Relaxed structures: R3m InSe(0001) on Fd-3m Si(111)

1 cell of InSe(0001) on 1 of Si(111), with [11-20] along [10-1]; the film is strained by −4.5% and −4.5% in the plane and +3.0% along its normal. The learned potential PET-MAD placed the film on the substrate, for up to three pairs of terminations. DFT then relaxed up to 6 Å on each side of the interface, with the rest of the substrate held and the rest of the film rigid, and the same atoms of each slab alone.

The strained slab of R3m InSe(0001) alone (6 In and 6 Se atoms), relaxed in r2SCAN+rVV10:
12
Lattice="3.8403 0 0 -1.9202 3.3258 0 0 0 36" pbc="T T F"
Se 0.896 0.57 6.567
In 0.895 2.787 7.935
In 0.892 2.784 10.707
Se 0.892 0.568 12.072
Se 2.808 1.676 15.242
In 0.888 0.567 16.61
In 0.891 0.567 19.386
Se 2.812 1.676 20.754
Se 0.888 2.785 23.923
In 2.808 1.676 25.291
In 2.81 1.68 28.065
Se 0.89 2.787 29.433
